Relaxed surfaces of Hf2Ti3Ge4 (Pnma)

Miller indices refer to the conventional cell with roughly a = 6.7 Å, b = 13.0 Å, c = 6.9 Å. A slab's termination, or an adsorbate's site, needn't be the most stable one. Unless it was free, the lattice is the bulk crystal's, which may come from another functional.

A (010) slab (16 Ge, 8 Hf and 12 Ti atoms), relaxed in r2SCAN:
36
Lattice="6.7638 0 0 0 6.868 0 0 0 26.9396" pbc="T T F"
Ge 4.585 3.56 7.499
Ge 1.203 6.742 7.499
Hf 3.416 1.237 8.326
Hf 0.035 2.197 8.326
Ti 2.408 4.593 8.461
Ti 5.79 5.709 8.461
Ge 5.491 0.939 10.24
Ge 2.109 2.495 10.24
Ge 0.321 4.315 10.156
Ge 3.703 5.987 10.156
Ti 4.567 3.449 10.274
Ti 1.185 6.853 10.274
Ti 2.36 4.613 11.831
Ti 5.742 5.689 11.831
Hf 3.45 1.196 12.232
Hf 0.068 2.238 12.232
Ge 4.631 3.703 12.952
Ge 1.249 6.599 12.952
Ge 5.515 0.269 13.988
Ge 2.133 3.165 13.988
Hf 6.695 4.63 14.707
Hf 3.314 5.672 14.707
Ti 1.022 1.179 15.108
Ti 4.404 2.255 15.108
Ti 5.579 0.015 16.666
Ti 2.197 3.419 16.666
Ge 4.655 4.373 16.7
Ge 1.273 5.929 16.7
Ge 3.061 0.881 16.783
Ge 6.443 2.553 16.783
Ti 0.974 1.159 18.478
Ti 4.356 2.275 18.478
Hf 6.729 4.671 18.614
Hf 3.347 5.631 18.614
Ge 5.561 0.126 19.44
Ge 2.179 3.308 19.44

A (101) slab (48 Ge, 24 Hf and 36 Ti atoms), relaxed in r2SCAN:
108
Lattice="9.6395 0 0 0 12.9936 0 0 0 30.2" pbc="T T F"
Ge 1.604 3.248 7.612
Ge 5.071 3.248 8.61
Ge 7.587 3.248 8.606
Hf 3.226 1.333 8.902
Ti 9.566 1.7 8.858
Ti 9.566 4.797 8.858
Hf 3.226 5.163 8.902
Ge 5.329 7.198 8.949
Ge 5.329 12.292 8.949
Hf 7.991 7.507 9.027
Hf 7.991 11.983 9.027
Ge 1.14 7.117 9.128
Ge 1.14 12.373 9.128
Ti 5.633 9.745 9.432
Ti 0.887 9.745 9.494
Ti 6.338 1.533 10.144
Ge 1.63 3.248 10.137
Ti 6.338 4.964 10.144
Ti 3.233 8.163 10.215
Ti 3.233 11.328 10.215
Ge 8.071 9.745 10.398
Ge 8.553 0.603 11.062
Ti 8.826 3.248 11.133
Ge 8.553 5.894 11.062
Ti 4.043 3.248 11.164
Ge 4.142 0.502 11.37
Ge 4.142 5.995 11.37
Hf 6.445 7.728 11.789
Ti 0.089 8.096 11.756
Ge 4.626 9.745 11.844
Ti 0.089 11.395 11.756
Hf 6.445 11.763 11.789
Hf 1.549 1.21 11.919
Hf 1.549 5.286 11.919
Ge 2.033 9.745 11.885
Ge 6.462 3.248 12.233
Ge 8.096 9.745 13.028
Ti 4.813 1.635 13.541
Ge 0.269 3.248 13.531
Ge 2.828 3.248 13.494
Ti 4.813 4.862 13.541
Hf 3.341 7.727 13.479
Hf 3.341 11.764 13.479
Hf 8.059 1.251 13.621
Hf 8.059 5.246 13.621
Ge 0.735 7.031 13.996
Ge 0.735 12.459 13.996
Ti 0.89 9.745 14.243
Ti 5.734 9.745 14.273
Ge 5.966 7.024 14.403
Ge 5.966 12.466 14.403
Ge 6.469 3.248 14.89
Ti 8.164 8.13 15.027
Ti 8.164 11.361 15.027
Ti 1.623 1.633 15.173
Ti 1.623 4.864 15.173
Ge 3.318 9.745 15.31
Ge 3.821 0.527 15.797
Ge 3.821 5.97 15.797
Ti 4.053 3.248 15.927
Ti 8.897 3.248 15.957
Ge 9.051 0.535 16.204
Ge 9.051 5.962 16.204
Hf 1.728 7.748 16.579
Hf 1.728 11.742 16.579
Hf 6.446 1.23 16.721
Hf 6.446 5.267 16.721
Ti 4.974 8.132 16.659
Ge 6.958 9.745 16.706
Ge 9.518 9.745 16.669
Ti 4.974 11.359 16.659
Ge 1.691 3.248 17.172
Ge 3.325 9.745 17.967
Ge 7.754 3.248 18.315
Hf 8.238 7.707 18.281
Hf 8.238 11.783 18.281
Hf 3.342 1.231 18.411
Ti 0.058 1.599 18.444
Ge 5.161 3.248 18.356
Ti 0.058 4.898 18.444
Hf 3.342 5.266 18.411
Ge 5.645 6.999 18.83
Ge 5.645 12.492 18.83
Ti 5.744 9.745 19.036
Ge 1.234 7.1 19.138
Ti 0.96 9.745 19.067
Ge 1.234 12.391 19.138
Ge 1.716 3.248 19.802
Ti 6.553 1.666 19.985
Ti 6.553 4.831 19.985
Ti 3.449 8.03 20.056
Ge 8.157 9.745 20.063
Ti 3.449 11.461 20.056
Ti 8.9 3.248 20.706
Ti 4.154 3.248 20.768
Ge 8.647 0.62 21.072
Ge 8.647 5.877 21.072
Hf 1.796 1.01 21.173
Hf 1.796 5.487 21.173
Ge 4.458 0.701 21.251
Ge 4.458 5.796 21.251
Hf 6.561 7.83 21.298
Ti 0.22 8.197 21.342
Ti 0.22 11.294 21.342
Hf 6.561 11.66 21.298
Ge 2.2 9.745 21.594
Ge 4.716 9.745 21.59
Ge 8.183 9.745 22.588

A (121) slab (48 Ge, 24 Hf and 36 Ti atoms), relaxed in r2SCAN:
108
Lattice="9.6395 0 0 -0.1474 16.1781 0 0 0 26.1273" pbc="T T F"
Ge 7.859 1.451 7.324
Ge 3.597 12.868 7.602
Ti 9.301 3.457 7.788
Ge 7.382 9.255 7.824
Ge 8.713 12.874 7.817
Ge 4.925 9.265 7.918
Hf 6.152 11.804 7.95
Hf 6.318 3.812 8.09
Ge 8.454 5.785 8.054
Ti 7.783 15.185 8.199
Ge 3.959 5.412 8.316
Ti 6.15 6.887 8.374
Ti 0.649 0.845 8.494
Ti 5.613 0.877 8.59
Ti 9.282 10.591 8.826
Ge 1.41 8.606 8.882
Ge 3.123 0.146 9.05
Hf 1.402 13.851 9.11
Hf 3.102 10.802 9.238
Hf 3.268 2.869 9.295
Hf 1.39 5.822 9.369
Ti 4.701 14.226 9.382
Ti 8.662 7.88 9.741
Ti 3.814 7.816 9.751
Ti 8.063 1.637 10.029
Ge 0.675 3.116 9.969
Ti 6.227 9.62 10.243
Ge 5.815 2.78 10.425
Ge 9.253 15.49 10.404
Ge 6.62 15.524 10.464
Hf 7.922 4.739 10.649
Ge 5.32 12.042 10.596
Hf 7.896 12.923 10.573
Ge 0.91 11.782 10.814
Ti 4.676 5.095 10.864
Ge 6.329 7.147 10.855
Ge 8.424 10.115 11.343
Ge 2.985 14.766 11.32
Ti 4.743 0.607 11.403
Hf 1.578 0.981 11.599
Hf 1.399 9.006 11.704
Ge 3.992 9.84 11.703
Ge 0.098 6.451 11.776
Ge 2.702 6.46 11.77
Ti 3.1 12.288 12.05
Ge 3.668 2.902 12.069
Ti 1.468 4.161 12.227
Ge 8.892 2.642 12.318
Ti 0.673 14.042 12.357
Ti 5.449 14.074 12.358
Ti 4.671 7.691 12.833
Ge 6.353 5.596 12.902
Hf 7.951 16.145 12.921
Hf 7.936 8.031 13.067
Hf 6.302 11.018 13.06
Hf 6.287 2.904 13.207
Ge 7.885 13.454 13.225
Ti -0.072 11.358 13.294
Ge 5.494 0.229 13.809
Ti 3.925 5.007 13.77
Ti 8.789 4.975 13.769
Ti 3.131 14.888 13.9
Ti 1.499 6.761 14.077
Ge 0.931 16.147 14.058
Ge 0.607 9.209 14.424
Hf 3.2 10.044 14.423
Ge 1.896 12.589 14.357
Ge 4.501 12.598 14.351
Hf 3.168 1.89 14.528
Ti 0.003 2.264 14.724
Ge 1.614 4.284 14.807
Ge 5.814 8.934 14.785
Ge 3.688 7.268 15.314
Ge 7.909 11.902 15.272
Ti -0.077 13.954 15.263
Ge 8.918 7.007 15.532
Hf 6.316 14.31 15.479
Hf 6.342 6.126 15.554
Ge 8.571 0.091 15.703
Ge 7.619 3.525 15.664
Ge 4.985 3.559 15.724
Ti 8.011 9.429 15.884
Ti 6.322 1.234 16.098
Ge 3.924 15.933 16.159
Ti 0.785 11.233 16.376
Ti 5.576 11.169 16.386
Ti 9.537 4.823 16.745
Hf 1.478 0.002 16.832
Hf 3.209 13.227 16.758
Hf 1.496 8.247 16.89
Hf 3.197 5.198 17.017
Ge 1.624 2.725 17.078
Ge 3.189 10.443 17.245
Ti 4.956 8.459 17.301
Ti 8.773 1.994 17.538
Ti 4.097 2.026 17.633
Ti 8.088 12.162 17.753
Ge 0.64 13.638 17.811
Ti 6.455 3.864 17.928
Hf 7.92 15.237 18.037
Ge 5.784 13.264 18.073
Hf 8.086 7.245 18.177
Ge 9.313 9.785 18.209
Ge 5.525 6.175 18.31
Ge 6.857 9.794 18.303
Ti 4.937 15.592 18.34
Ge 1.002 6.182 18.525
Ge 6.527 1.42 18.803

A (031) slab (48 Ge, 24 Hf and 36 Ti atoms), relaxed in r2SCAN:
108
Lattice="6.7638 0 0 0 24.3591 0 0 0 25.6683" pbc="T T F"
Ti 2.376 4.209 7.605
Ti 1.006 16.389 7.605
Ge 2.216 1.462 7.685
Ge 1.223 6.465 7.668
Ge 1.166 13.641 7.685
Ge 2.159 18.645 7.668
Ti 5.845 5.162 8.208
Ti 4.3 17.342 8.208
Ti 4.526 2.347 8.297
Ti 5.62 14.527 8.297
Ge 0.292 2.912 8.517
Ge 2.1 9.773 8.519
Ge 3.09 15.091 8.517
Ge 1.282 21.952 8.519
Hf 0.096 11.519 8.94
Hf 3.286 23.699 8.94
Hf 3.404 7.233 9.175
Hf 6.742 19.413 9.175
Hf 0.124 0.203 9.363
Ge 4.63 9.769 9.437
Hf 3.258 12.383 9.363
Ge 5.516 21.949 9.437
Hf 0.114 8.141 9.59
Hf 3.268 20.321 9.59
Ge 3.73 4.472 9.663
Ge 6.415 16.652 9.663
Ti 1.187 5.15 10.119
Ti 2.195 17.33 10.119
Ti 2.294 2.414 10.255
Ti 1.088 14.594 10.255
Ge 4.634 1.084 10.646
Ge 5.522 6.047 10.649
Ge 5.512 13.264 10.646
Ge 4.623 18.227 10.649
Ti 5.798 3.348 10.801
Ti 4.347 15.528 10.801
Ti 2.381 9.948 11.131
Ti 1.001 22.128 11.131
Ge 2.13 0.035 11.345
Ge 1.252 12.214 11.345
Ge 2.099 7.275 11.484
Ge 1.283 19.454 11.484
Ti 5.676 10.869 11.668
Ti 4.47 23.049 11.668
Ti 4.545 8.14 11.922
Ti 5.601 20.32 11.922
Ge 1.259 3.523 12.273
Ge 2.123 15.702 12.273
Hf 3.465 5.141 12.442
Ge 0.296 8.829 12.369
Hf 6.68 17.32 12.442
Ge 3.086 21.009 12.369
Hf 6.686 0.927 12.633
Hf 3.459 13.107 12.633
Hf 0.078 6.004 13.035
Hf 3.304 18.183 13.035
Hf 3.298 1.791 13.226
Hf 0.083 13.97 13.226
Ge 3.678 10.281 13.299
Ge 6.467 22.461 13.299
Ge 5.504 3.408 13.396
Ge 4.641 15.588 13.396
Ti 1.163 10.97 13.747
Ti 2.219 23.15 13.747
Ti 2.294 8.241 14
Ti 1.088 20.421 14
Ge 5.481 11.836 14.184
Ge 4.665 24.016 14.184
Ge 4.634 6.896 14.323
Ge 5.512 19.076 14.323
Ti 5.763 9.162 14.538
Ti 4.383 21.342 14.538
Ti 0.965 3.583 14.867
Ti 2.416 15.762 14.867
Ge 1.241 0.884 15.019
Ge 2.13 5.847 15.023
Ge 2.14 13.063 15.019
Ge 1.252 18.026 15.023
Ti 4.47 4.517 15.414
Ti 5.676 16.696 15.414
Ti 5.577 1.781 15.549
Ti 4.569 13.96 15.549
Ge 3.033 2.459 16.005
Ge 0.348 14.638 16.005
Hf 3.495 10.969 16.079
Hf 6.65 23.149 16.079
Ge 1.248 9.341 16.232
Ge 2.134 21.521 16.232
Hf 6.64 6.728 16.305
Hf 3.506 18.907 16.305
Hf 0.022 11.877 16.493
Hf 3.36 24.057 16.493
Hf 3.478 7.591 16.728
Hf 6.668 19.771 16.728
Ge 5.482 9.338 17.149
Ge 4.664 21.517 17.149
Ge 6.472 4.02 17.151
Ge 3.674 16.199 17.151
Ti 2.238 4.584 17.372
Ti 1.144 16.763 17.372
Ti 0.919 1.769 17.461
Ti 2.463 13.948 17.461
Ge 5.541 0.466 18.001
Ge 4.548 5.469 17.984
Ge 4.605 12.646 18.001
Ge 5.598 17.649 17.984
Ti 4.388 2.722 18.063
Ti 5.758 14.901 18.063

A (021) slab (48 Ge, 24 Hf and 36 Ti atoms), relaxed in r2SCAN:
108
Lattice="6.7638 0 0 0 18.908 0 0 0 28.1608" pbc="T T F"
Ge 1.192 1.478 7.424
Ge 3.522 11.221 7.392
Ge 2.037 16.386 7.486
Hf 3.332 13.977 7.791
Ti 1.022 4.162 7.876
Ti 2.673 8.949 7.912
Ge 4.807 7.381 7.984
Ti 5.652 2.229 8.236
Ti 1.166 11.727 8.249
Hf 0.095 18.092 8.313
Ge 2.219 6.394 8.352
Ge 3.115 2.7 8.519
Hf 0.083 14.722 8.489
Ge 4.633 16.344 8.474
Ti 4.398 4.917 8.642
Ti 5.45 9.737 8.562
Ge 5.468 12.39 8.679
Hf 3.254 18.838 8.866
Ge 1.154 9.617 9.849
Hf 6.73 6.976 9.891
Ge 6.458 4.094 9.985
Ge 2.092 13.424 9.995
Ti 1.092 1.944 10.142
Ti 2.371 16.123 10.137
Ge 5.503 0.567 10.314
Ti 2.232 4.69 10.492
Hf 3.438 11.113 10.452
Ti 4.549 14.196 10.55
Hf 3.324 7.775 10.61
Ge 1.277 18.323 10.789
Ti 4.375 2.786 10.874
Ti 5.713 16.938 10.875
Ge 5.536 9.29 11.117
Hf 0.032 11.907 11.148
Ge 4.649 5.454 11.234
Ge 0.301 14.792 11.193
Ge 1.28 6.494 12.223
Hf 3.461 0.038 12.251
Ge 2.128 2.666 12.317
Ge 3.691 16.081 12.318
Ti 1.064 9.156 12.478
Ti 2.357 13.924 12.58
Ge 4.624 12.504 12.684
Hf 6.688 4.213 12.843
Ti 5.606 7.233 12.919
Ti 1.179 16.65 12.912
Hf 0.077 0.791 12.967
Ge 2.12 11.38 13.064
Ti 4.407 9.985 13.288
Ti 5.695 14.723 13.316
Ge 4.616 2.335 13.435
Ge 3.093 7.814 13.494
Hf 3.315 4.944 13.557
Ge 5.513 17.392 13.564
Hf 6.697 11.994 14.604
Ge 2.131 18.454 14.596
Ge 6.475 9.124 14.667
Ge 1.234 14.603 14.726
Ti 2.313 2.216 14.845
Ti 1.025 6.954 14.873
Ge 5.502 5.558 15.097
Ti 4.561 0.289 15.249
Ti 2.224 9.705 15.242
Hf 3.458 16.147 15.194
Hf 3.306 12.725 15.318
Ge 1.242 4.434 15.477
Ti 5.739 3.014 15.581
Ti 4.446 7.782 15.682
Ge 0.309 0.857 15.842
Ge 5.51 14.272 15.844
Ge 4.661 10.444 15.938
Hf 0.08 16.9 15.91
Ge 1.267 11.484 16.927
Ge 3.683 2.146 16.968
Hf 3.414 5.031 17.013
Ge 2.154 7.648 17.043
Ti 2.331 0.001 17.286
Ti 0.993 14.152 17.287
Ge 4.659 17.524 17.372
Ti 1.167 2.742 17.611
Hf 6.705 9.163 17.551
Hf 0.056 5.825 17.709
Ti 5.614 12.248 17.669
Ge 2.122 16.372 17.846
Ti 5.753 0.815 18.023
Ti 4.474 14.995 18.019
Ge 5.474 3.514 18.166
Ge 3.076 12.844 18.176
Ge 4.536 7.321 18.312
Hf 3.348 9.962 18.27
Hf 6.636 17.009 19.294
Ge 2.086 4.548 19.482
Ti 1.016 12.021 19.519
Ti 2.068 7.201 19.599
Ge 6.497 14.238 19.642
Ge 1.251 0.595 19.687
Hf 3.465 2.216 19.672
Ge 5.601 10.544 19.809
Hf 3.477 17.754 19.848
Ti 4.548 5.211 19.911
Ti 2.27 14.709 19.925
Ti 6.055 7.989 20.249
Ge 1.425 9.557 20.177
Ti 4.404 12.776 20.285
Hf 6.714 2.961 20.37
Ge 5.419 0.552 20.675
Ge 4.574 15.461 20.737
Ge 0.14 5.717 20.769

A (120) slab (48 Ge, 24 Hf and 36 Ti atoms), relaxed in r2SCAN:
108
Lattice="6.868 0 0 0 18.7571 0 0 0 28.6501" pbc="T T F"
Ge 5.962 14.107 7.298
Ge 6.532 18.012 7.762
Ti 5.853 11.509 7.883
Ti 4.793 16.221 7.872
Ge 4.557 4.094 8.071
Ti 3.496 13.658 8.108
Hf 4.742 1.197 8.372
Ge 2.995 7.791 8.438
Ge 6.647 9.145 8.43
Hf 2.112 10.542 8.491
Ge 1.015 13.021 8.595
Hf 1.115 15.871 8.831
Ti 0.021 3.458 8.859
Hf 5.471 6.513 8.888
Ti 2.417 5.374 9.103
Ge 3.18 17.86 9.134
Ti 1.135 0.634 9.245
Ge 2.566 2.794 9.168
Ge 4.244 11.82 9.796
Ti 4.57 9.195 10.038
Ti 5.731 13.918 10.017
Ge 3.677 15.423 10.126
Ti 6.845 11.196 10.436
Hf 5.694 17.528 10.535
Ge 5.929 1.741 10.597
Ge 0.338 5.422 10.619
Hf 1.175 8.116 10.584
Ge 3.659 6.813 10.903
Hf 4.631 4.09 11.03
Ti 3.422 1.031 11.147
Hf 2.206 13.356 11.119
Ge 2.444 10.485 11.163
Ti 1.208 3.022 11.462
Ge 0.299 15.488 11.532
Ti 2.269 17.079 11.548
Ge 0.849 0.41 11.812
Ge 6.021 9.353 12.16
Ti 5.728 6.733 12.389
Ti 4.592 11.444 12.419
Ge 6.595 13.003 12.441
Ti 3.454 8.733 12.803
Hf 4.646 15.151 12.835
Hf 2.232 5.668 12.898
Ge 4.415 18.043 12.873
Ge 3.17 2.965 13.058
Ge 6.592 4.337 13.184
Hf 5.671 1.643 13.436
Ge 0.971 8.039 13.441
Hf 1.189 10.934 13.514
Ti 0.03 17.353 13.542
Ge 3.16 13.073 13.837
Ti 2.285 0.565 13.893
Ti 1.16 14.624 13.902
Ge 2.593 16.728 14.139
Ge 4.275 6.907 14.511
Ti 5.708 9.011 14.749
Ti 4.583 4.313 14.757
Ge 3.708 10.562 14.813
Ti 6.838 6.282 15.108
Hf 5.679 12.701 15.136
Hf 1.197 3.236 15.214
Ge 5.897 15.596 15.209
Ge 0.276 0.541 15.466
Ge 3.698 1.913 15.592
Ge 2.453 5.592 15.777
Hf 2.222 8.484 15.816
Ti 3.414 14.902 15.847
Hf 4.636 17.967 15.752
Ge 0.273 10.633 16.21
Ti 2.276 12.191 16.232
Ti 1.14 16.903 16.261
Ge 0.847 14.282 16.49
Ge 6.019 4.468 16.838
Ti 4.599 6.556 17.102
Ge 6.569 8.147 17.118
Ti 5.66 1.856 17.189
Ti 3.446 3.847 17.504
Hf 4.662 10.279 17.531
Ge 4.424 13.15 17.487
Hf 2.237 0.789 17.62
Ge 3.209 16.822 17.747
Ge 6.53 18.213 18.031
Ge 0.939 3.137 18.053
Hf 1.174 6.107 18.115
Hf 5.693 15.519 18.067
Ti 0.023 12.439 18.214
Ge 3.191 8.212 18.524
Ti 1.137 9.717 18.633
Ti 2.298 14.44 18.612
Ge 2.624 11.815 18.855
Ti 5.733 4.244 19.405
Ge 4.302 2.084 19.482
Ge 3.688 5.776 19.516
Ti 4.451 18.261 19.547
Ti 6.847 1.42 19.791
Hf 5.753 7.764 19.819
Hf 1.397 17.122 19.762
Ge 5.853 10.614 20.055
Hf 4.756 13.093 20.159
Ge 0.221 14.49 20.22
Ge 3.873 15.844 20.212
Hf 2.126 3.681 20.278
Ti 3.373 9.977 20.542
Ge 2.311 0.784 20.579
Ti 2.075 7.414 20.778
Ti 1.015 12.126 20.767
Ge 0.336 5.623 20.888
Ge 0.906 9.528 21.353

A (111) slab (48 Ge, 24 Hf and 36 Ti atoms), relaxed in r2SCAN:
108
Lattice="9.6395 0 0 4.746 13.8585 0 0 0 29.3345" pbc="T T F"
Ge 4.922 6.886 7.507
Ge 7.394 6.887 7.468
Ti 9.314 8.305 8.25
Hf 3.128 8.64 8.486
Ge 8.446 3.626 8.648
Ti 6.143 4.795 8.641
Ge 11.07 6.489 8.683
Ti 9.399 1.351 8.946
Ge 3.957 3.363 8.97
Ge 5.203 10.53 9.107
Hf 6.3 1.746 9.185
Ge 12.612 13.272 9.199
Ge 10.603 10.323 9.291
Hf 7.839 10.829 9.31
Ti 6.203 8.059 9.526
Ti 8.68 6.063 9.73
Ti 3.823 6.043 9.755
Hf 1.398 3.979 9.915
Ti 5.434 12.808 10.375
Ti 10.339 12.826 10.458
Hf 3.251 1.204 10.579
Ti 12.718 11.004 10.609
Ge 8.417 8.578 10.687
Ge 6.313 5.774 10.937
Ge 3.996 8.544 11.023
Ge 0.644 1.564 11.207
Hf 11.036 7.711 11.247
Hf 7.904 3.353 11.418
Ge 7.882 12.488 11.363
Ti 4.681 3.754 11.514
Ti 8.04 0.176 11.717
Ge 5.805 1.388 11.71
Ge 2.687 5.291 12.03
Hf 6.298 10.065 11.955
Ti 9.585 10.455 12.045
Ge 9.733 5.271 12.05
Ti 4.659 6.762 12.7
Ge 4.495 11.95 12.7
Ge 11.533 11.95 12.736
Hf 7.924 7.12 12.896
Ti 1.472 3.196 13.087
Ge 3.678 1.955 13.276
Ti 9.533 13.441 13.314
Ge 6.334 4.772 13.353
Hf 6.325 13.855 13.407
Ge 8.881 1.796 13.601
Hf 12.848 9.502 13.563
Ge 10.241 8.674 13.778
Ge 7.916 11.49 13.824
Ti 11.09 6.225 14.16
Ge 5.84 8.511 14.186
Ti 3.914 4.439 14.333
Hf 6.286 2.271 14.404
Ti 8.758 4.43 14.365
Hf 12.845 13.263 14.93
Ti 5.578 11.095 15.002
Ti 10.373 11.104 14.97
Ge 3.652 7.023 15.148
Ti 8.041 9.309 15.175
Ge 1.576 4.044 15.51
Ge 8.891 6.86 15.556
Ge 10.251 13.738 15.734
Hf 6.284 6.033 15.771
Hf 3.167 1.679 15.927
Ti 9.598 2.093 16.021
Ge 12.797 10.762 15.982
Ge 5.814 13.579 16.058
Ti 8.02 12.339 16.247
Hf 11.208 8.414 16.438
Ge 4.997 3.584 16.635
Ge 7.598 3.584 16.598
Ti 4.833 8.772 16.635
Ti 9.546 5.079 17.289
Ge 6.805 10.244 17.305
Ge 9.399 10.264 17.285
Hf 3.194 5.469 17.379
Ge 8.58 0.287 17.625
Ti 6.346 1.5 17.617
Ti 4.811 11.78 17.821
Hf 11.228 12.181 17.917
Ge 1.61 3.046 17.972
Ge 4.102 0.111 18.127
Hf 8.096 7.823 18.087
Ge 5.496 6.99 18.312
Ge 12.818 9.76 18.397
Ge 10.715 6.956 18.647
Ti 6.414 4.53 18.726
Hf 1.495 0.472 18.756
Ti 8.792 2.709 18.876
Ti 4.058 2.726 18.96
Hf 8.094 11.555 19.42
Ti 5.669 9.491 19.58
Ti 10.452 9.471 19.604
Ti 3.289 7.475 19.809
Hf 1.653 4.705 20.025
Ge 8.528 5.211 20.044
Ge 6.519 2.262 20.136
Hf 12.832 13.789 20.149
Ge 4.289 5.004 20.227
Ti 4.987 0.325 20.389
Ge 5.535 12.171 20.365
Ge 8.061 9.045 20.651
Ti 12.989 10.74 20.693
Ge 10.685 11.909 20.687
Hf 6.364 6.895 20.849
Ti 9.818 7.229 21.085
Ge 4.57 8.648 21.827
Ge 11.737 8.647 21.866
